Relaxed structures from a DFT study of interstitial H in amorphous In-Zn oxide (In:Zn = 1:3)

They can include metastable forms and reference structures, such as a clean host or a free molecule. Learned potentials proposed many of the starting structures, and made any amorphous part.

A periodic cell (HIn18O81Zn54, charge -1), relaxed in r2SCAN:
154
Lattice="12.3963 0 0 0 12.3963 0 0 0 12.3963" pbc="T T T"
Zn 5.51 2.059 0.112
O 10.467 2.156 0.25
O 2.572 4.508 0.155
In 10.115 6.843 0.164
O 1.784 7.267 0.167
O 11.127 8.763 0.241
Zn 5.133 11.37 0.349
O 1.594 1.481 0.362
Zn 7.277 4.443 0.428
O 9.106 5.049 0.613
Zn 0.672 5.723 1.022
Zn 3.338 8.16 0.978
O 1.244 10.302 1.107
Zn 12.306 2.094 1.239
Zn 8.743 2.236 1.153
O 4.665 0.713 1.326
O 5.69 3.726 1.337
O 4.682 6.652 1.258
Zn 6.959 8.901 1.262
Zn 12.236 11.588 1.397
O 8.742 8.099 1.517
O 6.567 10.783 1.531
In 8.546 11.244 1.684
In 3.792 4.701 1.787
Zn 2.799 1.007 1.861
O 12.098 3.909 1.872
O 11.374 6.584 2.003
Zn 10.517 8.982 2.088
O 8.05 0.735 2.173
O 10.486 10.947 2.301
In 10.219 4.664 2.386
O 2.011 5.592 2.607
Zn 6.051 0.445 2.695
O 12.112 0.682 2.679
O 8.622 3.368 2.807
O 3.374 8.504 2.889
Zn 2.043 9.974 2.887
O 6.876 5.961 3.093
O 2.254 2.487 3.208
In 5.196 7.273 3.25
O 2.329 11.951 3.279
Zn 0.925 4.099 3.416
O 6.688 8.724 3.415
In 6.457 3.954 3.459
In 8.354 7.357 3.559
O 4.427 4.395 3.76
Zn 8.445 1.715 3.86
O 0.779 8.622 3.861
O 10.064 8.586 3.936
Zn 10.812 12.115 3.87
O 6.517 1.95 3.997
O 9.802 5.745 4.139
In 11.571 7.075 4.139
In 2.225 6.996 4.193
In 1.058 1.096 4.279
O 5.588 11.775 4.278
Zn 3.515 3.029 4.677
Zn 6.666 10.248 4.659
Zn 3.706 11.702 4.652
O 12.348 2.913 4.848
O 8.488 10.981 4.84
O 9.876 1.065 4.903
O 0.589 5.684 4.872
O 4.178 6.868 4.997
O 11.808 10.994 5.336
O 3.966 1.251 5.43
Zn 8.45 5.127 5.496
Zn 5.874 0.923 5.554
In 10.051 9.845 5.648
O 2.977 10.21 5.613
O 6.606 4.355 5.713
O 8.104 7.043 5.75
Zn 10.708 2.574 5.826
In 0.958 9.545 5.824
Zn 8.616 0.063 6.138
Zn 0.762 4.126 6.162
Zn 5.112 5.479 6.243
O 11.479 7.975 6.179
O 1.228 0.645 6.297
O 2.627 3.551 6.42
O 1.938 7.726 6.354
O 9.277 3.739 6.515
In 3.92 8.622 6.544
O 5.918 9.806 6.525
Zn 9.802 7.206 6.787
O 7.221 1.124 6.876
Zn 7.417 3.054 6.999
Zn 12.287 11.941 7.126
In 2.948 1.402 7.211
Zn 0.414 6.791 7.2
O 5.202 7.192 7.244
In 7.069 8.172 7.202
O 9.024 9.008 7.302
O 9.994 11.701 7.345
O 11.124 2.344 7.794
O 0.027 4.915 7.793
O 1.088 10.344 7.864
Zn 10.487 4.279 8.083
Zn 5.605 10.872 8.211
Zn 2.763 4.256 8.281
O 4.616 4.799 8.309
O 9.773 6.155 8.343
O 4.208 12.392 8.269
Zn 10.357 0.764 8.597
Zn 9.118 10.488 8.584
H 2.774 7.379 8.742
Zn 0.334 2.224 8.793
Zn 2.732 11.017 8.815
O 2.26 2.333 8.935
O 7.172 3.656 8.873
Zn 4.956 6.61 9.043
O 4.205 9.685 8.96
O 12.187 0.122 9.11
O 6.982 7.259 9.105
O 0 7.368 9.1
Zn 1.71 8.298 9.377
O 7.324 10.377 9.355
Zn 10.572 7.778 9.451
Zn 12.322 10.564 9.493
In 8.235 5.658 9.733
O 10.555 9.767 9.697
Zn 5.434 3.896 9.832
Zn 0.204 5.569 9.852
O 9.028 0.688 10.007
O 2.01 4.883 9.956
Zn 4.25 0.678 10.15
O 9.718 4.024 10.051
In 8.252 2.569 10.225
Zn 7.612 8.626 10.392
O 2.492 12.144 10.523
O 0.164 2.577 10.73
Zn 4.628 9.036 10.742
O 1.185 9.602 10.656
Zn 7.494 11.775 10.746
O 4.276 7.064 10.757
O 9.156 7.389 10.769
O 4.409 2.565 10.874
Zn 0.709 0.577 11.022
O 6.611 5.168 11.096
In 2.248 3.007 11.163
O 5.763 12.389 11.185
Zn 2.714 6.081 11.306
Zn 11.07 3.726 11.508
Zn 10.48 10.207 11.572
Zn 10.16 0.528 11.658
O 11.781 5.558 11.672
O 6.371 8.523 11.849
Zn 2.292 10.795 11.883
O 11.735 11.826 11.894
Zn 5.739 6.647 12.007
O 8.927 11.306 12.022
O 7.446 2.47 12.099
Zn 0.611 8.734 12.362
O 3.919 9.849 12.378

A periodic cell (HIn18O81Zn54, charge -1), relaxed in HSE06:
154
Lattice="12.3963 0 0 0 12.3963 0 0 0 12.3963" pbc="T T T"
O 3.928 9.861 0.029
Zn 5.505 2.078 0.107
O 2.623 4.491 0.148
O 10.467 2.155 0.246
In 10.11 6.841 0.163
O 1.78 7.265 0.177
O 11.118 8.752 0.236
O 1.593 1.495 0.374
Zn 7.282 4.449 0.416
Zn 5.157 11.384 0.364
O 9.111 5.059 0.623
Zn 0.652 5.749 1.04
Zn 3.335 8.153 0.992
O 1.237 10.29 1.115
Zn 8.745 2.255 1.15
O 4.675 0.727 1.331
Zn 12.298 2.094 1.256
O 5.697 3.743 1.337
O 4.696 6.654 1.269
Zn 6.973 8.9 1.271
Zn 12.228 11.575 1.399
O 8.74 8.074 1.529
O 6.603 10.782 1.532
In 8.558 11.281 1.646
In 3.801 4.713 1.785
Zn 2.801 1.01 1.869
O 12.073 3.911 1.884
O 11.364 6.593 2.01
Zn 10.498 8.969 2.088
O 8.057 0.747 2.166
O 10.466 10.936 2.297
In 10.21 4.681 2.389
O 2.014 5.585 2.594
Zn 6.057 0.455 2.702
O 12.111 0.665 2.692
O 8.623 3.385 2.802
O 3.365 8.485 2.904
Zn 2.041 9.969 2.893
O 6.868 5.957 3.131
O 2.239 2.478 3.221
In 5.195 7.263 3.254
O 2.327 11.953 3.283
Zn 0.916 4.093 3.409
O 6.675 8.709 3.418
In 6.44 3.952 3.452
In 8.345 7.354 3.566
O 4.418 4.374 3.742
Zn 8.45 1.733 3.848
O 0.77 8.609 3.87
O 10.054 8.571 3.942
Zn 10.806 12.099 3.875
O 6.522 1.96 3.989
O 9.794 5.753 4.133
In 11.562 7.071 4.144
In 2.207 6.986 4.17
In 1.053 1.096 4.278
O 5.586 11.777 4.276
Zn 3.503 3.022 4.681
Zn 6.669 10.253 4.652
Zn 3.701 11.71 4.66
O 0.584 5.677 4.844
O 9.87 1.061 4.895
O 12.349 2.9 4.858
O 8.493 10.966 4.86
O 4.159 6.847 4.978
O 11.798 10.958 5.345
O 3.965 1.25 5.446
Zn 5.875 0.934 5.543
Zn 8.429 5.118 5.475
In 10.046 9.824 5.641
O 2.97 10.183 5.582
O 6.597 4.341 5.711
Zn 10.706 2.561 5.833
O 8.09 7.038 5.753
In 0.959 9.529 5.825
Zn 8.631 0.056 6.144
Zn 0.764 4.129 6.154
O 11.468 7.952 6.174
O 1.233 0.624 6.281
Zn 5.119 5.463 6.276
O 1.932 7.716 6.333
O 2.624 3.545 6.425
In 3.923 8.579 6.438
O 9.283 3.752 6.508
O 5.902 9.785 6.52
Zn 9.784 7.197 6.781
O 7.23 1.129 6.854
Zn 7.433 3.053 7.004
Zn 12.292 11.927 7.124
In 2.932 1.397 7.208
Zn 0.404 6.791 7.201
O 5.196 7.203 7.223
In 7.063 8.171 7.194
O 9.016 9.005 7.284
O 10.007 11.706 7.355
O 11.123 2.348 7.799
O 0.028 4.916 7.786
O 1.096 10.328 7.865
Zn 10.486 4.286 8.076
Zn 5.585 10.841 8.213
O 4.189 0.001 8.262
Zn 2.767 4.244 8.291
O 4.611 4.819 8.317
O 9.769 6.165 8.35
Zn 10.363 0.766 8.6
Zn 9.136 10.471 8.572
H 2.802 7.396 8.707
Zn 0.33 2.217 8.809
Zn 2.74 11.02 8.839
O 2.26 2.329 8.927
O 7.181 3.655 8.88
Zn 4.911 6.651 9.028
O 4.213 9.715 9.04
O 12.195 0.123 9.108
O 6.978 7.263 9.088
O 0.01 7.368 9.101
Zn 1.714 8.326 9.33
O 7.342 10.377 9.347
Zn 10.577 7.776 9.454
Zn 12.332 10.571 9.501
In 8.234 5.675 9.727
O 10.567 9.763 9.698
Zn 5.443 3.909 9.828
Zn 0.218 5.579 9.858
O 9.028 0.725 10.007
O 2.012 4.88 9.967
Zn 4.254 0.673 10.149
O 9.715 4.043 10.056
In 8.263 2.596 10.236
Zn 7.606 8.623 10.382
O 2.492 12.148 10.547
O 0.18 2.584 10.74
O 1.198 9.602 10.654
Zn 7.5 11.791 10.717
O 4.267 7.076 10.766
O 9.155 7.384 10.772
Zn 4.64 9.05 10.794
O 4.407 2.568 10.862
Zn 0.723 0.585 11.042
O 6.625 5.183 11.091
In 2.254 3.013 11.164
O 5.77 12.387 11.184
Zn 2.72 6.074 11.324
Zn 11.072 3.733 11.511
Zn 10.172 0.533 11.642
Zn 10.484 10.205 11.571
O 11.777 5.566 11.678
O 6.385 8.524 11.856
Zn 2.302 10.776 11.89
O 11.739 11.826 11.894
Zn 5.735 6.659 11.996
O 8.935 11.317 12.002
O 7.449 2.485 12.094
Zn 0.607 8.734 12.353

A periodic cell (HIn18O81Zn54, charge -1), relaxed in r2SCAN:
154
Lattice="12.3963 0 0 0 12.3963 0 0 0 12.3963" pbc="T T T"
In 10.095 6.814 0.146
Zn 5.454 2.139 0.203
O 10.401 2.129 0.224
O 2.531 4.573 0.191
O 1.822 7.289 0.24
O 11.112 8.719 0.217
O 1.555 1.497 0.354
Zn 5.124 11.37 0.352
Zn 7.232 4.505 0.468
O 9.094 5.036 0.627
Zn 0.669 5.715 1.025
Zn 3.367 8.292 0.966
O 1.192 10.242 1.119
Zn 12.231 2.027 1.206
Zn 8.702 2.254 1.181
O 4.637 6.716 1.247
Zn 6.901 8.837 1.247
O 4.645 0.719 1.326
O 5.638 3.797 1.399
Zn 12.201 11.537 1.397
O 8.7 8.044 1.501
O 6.551 10.718 1.495
In 8.488 11.25 1.707
Zn 2.754 0.953 1.84
O 12.035 3.856 1.798
In 3.768 4.812 1.835
O 11.404 6.564 2.01
Zn 10.449 8.958 2.046
O 7.997 0.747 2.199
O 10.436 10.921 2.279
In 10.209 4.66 2.412
Zn 6.011 0.51 2.711
O 12.073 0.647 2.669
O 1.871 5.458 2.728
O 3.744 9.042 2.669
O 8.576 3.398 2.826
Zn 2.062 9.92 2.906
O 2.251 2.361 3.222
O 6.743 6.021 3.178
Zn 0.915 3.85 3.289
O 2.285 11.916 3.269
In 5.02 7.448 3.398
In 6.378 4.016 3.532
O 6.713 8.713 3.484
In 8.338 7.312 3.553
Zn 8.392 1.756 3.886
O 4.312 4.404 3.863
O 10.12 8.529 3.898
Zn 10.754 12.095 3.854
O 6.46 1.996 4.032
O 1.087 8.441 4.046
In 11.684 7.082 4.11
O 9.845 5.737 4.16
In 1.024 0.99 4.299
O 5.62 11.779 4.255
In 2.466 6.646 4.389
Zn 6.707 10.275 4.631
Zn 3.727 11.654 4.561
Zn 3.501 2.905 4.7
O 12.341 2.931 4.792
O 8.544 10.987 4.817
O 9.857 1.083 4.882
O 0.592 5.878 5.25
O 11.831 10.954 5.272
O 3.95 1.126 5.459
Zn 8.46 5.12 5.517
Zn 5.861 0.896 5.581
In 10.09 9.806 5.593
O 8.178 7.036 5.741
O 2.955 10.272 5.666
Zn 10.713 2.578 5.809
O 6.599 4.348 5.781
In 0.99 9.514 5.911
Zn 8.652 0.054 6.14
Zn 0.81 4.077 6.143
O 11.528 8.076 6.198
O 1.123 0.601 6.324
O 3.101 5.725 6.308
O 2.546 3.244 6.437
Zn 5.03 5.262 6.407
O 9.264 3.717 6.518
O 5.992 9.948 6.606
H 2.943 6.536 6.831
Zn 9.852 7.236 6.792
In 4.004 8.975 6.843
O 7.231 1.084 6.884
Zn 7.431 3.016 7.037
O 5.173 7.255 6.975
In 7.08 8.191 7.09
Zn 12.158 11.937 7.143
In 2.875 1.288 7.239
Zn 0.334 6.654 7.151
O 2.046 7.993 7.206
O 9.028 9.032 7.263
O 10.05 11.729 7.365
O 11.111 2.326 7.765
O 0.043 4.754 7.872
O 1.008 10.454 7.939
Zn 10.471 4.249 8.094
Zn 2.778 4.241 8.191
O 4.212 0.007 8.346
O 9.778 6.144 8.319
Zn 5.684 11.01 8.313
O 4.658 4.774 8.393
Zn 10.326 0.819 8.641
Zn 9.145 10.478 8.565
Zn 0.328 2.35 8.782
O 7.18 3.646 8.91
Zn 5.043 6.621 8.898
O 4.147 9.71 8.894
Zn 2.68 11.108 8.909
O 2.265 2.325 8.988
O 6.962 7.255 8.994
Zn 1.411 8.596 8.965
O 12.386 7.284 9.06
O 12.146 0.219 9.197
O 7.346 10.383 9.361
Zn 10.582 7.754 9.464
In 8.212 5.648 9.696
O 10.554 9.749 9.711
Zn 12.261 10.732 9.676
Zn 5.445 3.9 9.918
O 2.081 4.945 9.915
Zn 0.228 5.508 9.858
O 8.987 0.696 10.026
O 9.703 4.037 10.07
Zn 4.215 0.732 10.222
In 8.243 2.584 10.304
Zn 7.575 8.601 10.35
O 4.192 7.12 10.544
O 1.19 9.584 10.608
O 2.454 12.184 10.571
O 0.153 2.691 10.736
O 9.121 7.373 10.739
Zn 4.595 9.052 10.693
Zn 7.488 11.777 10.768
Zn 0.681 0.677 11.032
O 4.393 2.597 10.951
O 6.583 5.212 11.107
O 5.741 12.346 11.146
In 2.242 3.087 11.159
Zn 2.693 6.15 11.309
Zn 11.042 3.753 11.548
Zn 10.398 10.154 11.593
Zn 10.151 0.486 11.655
O 11.777 5.588 11.672
O 6.322 8.501 11.795
Zn 5.598 6.666 11.945
Zn 2.216 10.811 11.909
O 11.734 11.785 11.87
O 8.907 11.302 12.043
O 7.382 2.521 12.153
O 3.896 9.926 12.244
Zn 0.604 8.693 12.3

A periodic cell (HIn18O81Zn54, charge -1), relaxed in HSE06:
154
Lattice="12.3963 0 0 0 12.3963 0 0 0 12.3963" pbc="T T T"
In 10.096 6.814 0.148
O 10.402 2.128 0.218
Zn 5.439 2.178 0.215
O 2.584 4.56 0.186
O 1.824 7.289 0.243
O 11.105 8.71 0.222
Zn 5.144 11.371 0.338
O 1.553 1.503 0.364
Zn 7.239 4.515 0.466
O 9.103 5.048 0.638
Zn 0.662 5.745 1.047
Zn 3.377 8.296 0.968
O 1.189 10.238 1.122
Zn 12.226 2.025 1.224
Zn 8.705 2.267 1.178
O 4.655 0.726 1.315
O 4.651 6.723 1.253
Zn 6.899 8.836 1.26
O 5.641 3.822 1.399
Zn 12.193 11.526 1.401
O 8.693 8.027 1.512
O 6.579 10.725 1.486
In 8.5 11.276 1.659
Zn 2.76 0.955 1.848
O 12.01 3.854 1.817
In 3.776 4.839 1.841
O 11.398 6.573 2.025
Zn 10.426 8.945 2.053
O 8.011 0.749 2.189
O 10.415 10.909 2.273
In 10.202 4.677 2.417
Zn 6.019 0.5 2.705
O 12.068 0.629 2.684
O 1.874 5.454 2.72
O 3.753 9.058 2.661
O 8.582 3.41 2.817
Zn 2.071 9.92 2.907
O 2.233 2.351 3.23
O 6.731 6.018 3.212
Zn 0.908 3.85 3.287
O 2.285 11.922 3.28
In 4.997 7.461 3.414
In 6.357 4.019 3.529
O 6.699 8.704 3.487
In 8.32 7.309 3.56
O 4.303 4.377 3.844
Zn 8.393 1.77 3.87
O 10.108 8.512 3.908
Zn 10.739 12.079 3.86
O 6.46 2.004 4.006
In 11.681 7.084 4.118
O 1.075 8.439 4.055
O 9.831 5.745 4.156
In 1.02 0.99 4.297
O 5.62 11.779 4.253
In 2.467 6.642 4.386
Zn 6.713 10.279 4.626
Zn 3.724 11.655 4.579
Zn 3.486 2.894 4.699
O 12.342 2.925 4.801
O 8.554 10.973 4.838
O 9.847 1.084 4.875
O 0.595 5.874 5.225
O 11.818 10.925 5.287
O 3.951 1.125 5.473
Zn 8.433 5.112 5.498
Zn 5.864 0.911 5.558
In 10.087 9.781 5.588
O 8.158 7.033 5.745
O 2.954 10.252 5.668
Zn 10.708 2.572 5.811
O 6.583 4.336 5.779
In 0.993 9.503 5.907
Zn 8.664 0.05 6.143
Zn 0.81 4.078 6.144
O 11.518 8.051 6.195
O 1.128 0.589 6.309
O 3.084 5.719 6.326
O 2.544 3.238 6.441
Zn 5.023 5.27 6.415
O 9.267 3.731 6.513
O 5.986 9.926 6.609
H 2.929 6.538 6.829
Zn 9.834 7.22 6.781
In 3.999 8.966 6.842
O 7.237 1.095 6.858
Zn 7.44 3.023 7.045
O 5.167 7.259 6.986
Zn 0.336 6.652 7.144
In 7.075 8.186 7.092
Zn 12.161 11.928 7.138
In 2.865 1.291 7.234
O 2.041 7.996 7.195
O 9.025 9.023 7.248
O 10.054 11.739 7.379
O 11.113 2.336 7.768
O 0.04 4.765 7.865
O 1.004 10.448 7.935
Zn 10.47 4.258 8.086
Zn 2.788 4.237 8.197
O 4.191 0.005 8.335
O 9.77 6.152 8.325
Zn 5.671 10.993 8.313
O 4.666 4.77 8.402
Zn 10.332 0.825 8.64
Zn 9.159 10.461 8.551
Zn 0.327 2.341 8.797
O 7.199 3.644 8.926
Zn 5.052 6.614 8.903
O 4.137 9.702 8.884
Zn 2.679 11.111 8.91
O 2.268 2.32 8.984
O 6.972 7.253 8.988
Zn 1.391 8.598 8.954
O 12.384 7.281 9.063
O 12.15 0.227 9.201
O 7.358 10.377 9.347
Zn 10.581 7.753 9.463
In 8.221 5.658 9.702
O 10.56 9.748 9.712
Zn 12.264 10.74 9.676
Zn 5.462 3.896 9.92
O 2.082 4.941 9.925
Zn 0.237 5.515 9.861
O 8.988 0.733 10.027
O 9.708 4.055 10.081
Zn 4.213 0.726 10.217
In 8.263 2.611 10.325
Zn 7.576 8.597 10.35
O 4.195 7.119 10.545
O 1.184 9.582 10.606
O 2.45 12.179 10.576
O 0.172 2.7 10.746
O 9.126 7.368 10.748
Zn 4.591 9.051 10.691
Zn 7.502 11.788 10.732
O 4.393 2.592 10.946
Zn 0.696 0.684 11.045
O 6.598 5.224 11.106
O 5.739 12.302 11.104
In 2.25 3.096 11.158
Zn 2.706 6.142 11.323
Zn 10.166 0.491 11.637
Zn 11.054 3.761 11.558
Zn 10.412 10.151 11.593
O 11.78 5.596 11.684
O 6.33 8.508 11.797
Zn 5.602 6.681 11.938
Zn 2.217 10.793 11.903
O 11.739 11.786 11.871
O 8.918 11.309 12.016
O 7.381 2.532 12.151
O 3.9 9.929 12.238
Zn 0.602 8.694 12.304
